Relaxed surfaces of MnAl3 (I4/mmm)

Miller indices refer to the conventional cell with roughly a = 3.8 Å, c = 8.0 Å. A slab's termination, or an adsorbate's site, needn't be the most stable one. Unless it was free, the lattice is the bulk crystal's, which may come from another functional.

A (112) slab (24 Al and 8 Mn atoms), relaxed in RPBE:
32
Lattice="5.4284 0 0 0 9.6042 0 0 0 20.9972" pbc="T T F"
Al 2.714 2.982 6.939
Al 2.714 7.784 6.939
Al 1.331 0.635 7.003
Al 4.097 0.635 7.003
Al 1.331 5.437 7.003
Al 4.097 5.437 7.003
Mn 0 2.986 7.264
Mn 0 7.788 7.264
Al 1.378 3.912 9.339
Al 4.05 3.912 9.339
Al 1.378 8.714 9.339
Al 4.05 8.714 9.339
Al 0 1.472 9.378
Mn 2.714 1.518 9.418
Al 0 6.274 9.378
Mn 2.714 6.32 9.418
Mn 0 0.016 11.579
Al 2.714 0.062 11.619
Mn 0 4.818 11.579
Al 2.714 4.864 11.619
Al 1.336 2.424 11.658
Al 4.092 2.424 11.658
Al 1.336 7.227 11.658
Al 4.092 7.227 11.658
Mn 2.714 3.351 13.733
Mn 2.714 8.153 13.733
Al 1.383 0.899 13.994
Al 4.045 0.899 13.994
Al 1.383 5.701 13.994
Al 4.045 5.701 13.994
Al 0 3.355 14.058
Al 0 8.157 14.058

A (112) slab with N added as an adsorbate (24 Al, 8 Mn and 1 N atoms, net moment 0.1 μB), relaxed in RPBE with the first 16 atoms held:
33
Lattice="5.4284 0 0 0 9.6042 0 0 0 20.9972" pbc="T T F"
Al 2.714 2.982 5.689
Al 2.714 7.784 5.689
Al 1.331 0.635 5.753
Al 4.097 0.635 5.753
Al 1.331 5.437 5.753
Al 4.097 5.437 5.753
Mn 0 2.986 6.014
Mn 0 7.788 6.014
Al 0 1.472 8.128
Al 1.378 3.912 8.089
Al 4.05 3.912 8.089
Al 0 6.274 8.128
Al 1.378 8.714 8.089
Al 4.05 8.714 8.089
Mn 2.714 1.518 8.168
Mn 2.714 6.32 8.168
Mn 5.414 4.82 10.335
Al 2.717 0.054 10.358
Al 1.336 2.436 10.38
Al 4.085 2.426 10.407
Al 2.682 4.862 10.364
Al 1.331 7.214 10.4
Al 4.094 7.217 10.41
Mn 0.003 9.602 10.355
Mn 2.702 3.332 12.47
Mn 2.663 8.126 12.526
Al 4.053 5.6 12.622
Al 1.351 0.95 12.657
Al 4.009 0.927 12.783
Al 5.416 3.322 12.816
Al 1.39 5.557 12.915
Al 5.243 8.188 12.915
N 1.325 7.32 13.559

A (112) slab with N added as an adsorbate (24 Al, 8 Mn and 1 N atoms), relaxed in RPBE with the first 16 atoms held:
33
Lattice="5.4284 0 0 0 9.6042 0 0 0 20.9972" pbc="T T F"
Al 2.714 2.982 5.689
Al 2.714 7.784 5.689
Al 1.331 0.635 5.753
Al 4.097 0.635 5.753
Al 1.331 5.437 5.753
Al 4.097 5.437 5.753
Mn 0 2.986 6.014
Mn 0 7.788 6.014
Al 0 1.472 8.128
Al 1.378 3.912 8.089
Al 4.05 3.912 8.089
Al 0 6.274 8.128
Al 1.378 8.714 8.089
Al 4.05 8.714 8.089
Mn 2.714 1.518 8.168
Mn 2.714 6.32 8.168
Mn 0.01 0.009 10.323
Mn 5.403 4.827 10.34
Al 2.722 0.059 10.364
Al 1.327 2.418 10.445
Al 4.1 2.42 10.416
Al 2.686 4.837 10.387
Al 1.34 7.209 10.401
Al 4.085 7.241 10.352
Mn 2.743 8.116 12.467
Mn 2.698 3.349 12.602
Al 4.09 5.765 12.588
Al 1.396 0.832 12.727
Al 4.08 0.886 12.758
Al 0.017 8.145 12.793
Al 1.427 5.786 12.881
Al 5.355 3.301 13.015
N 1.439 4.118 13.748
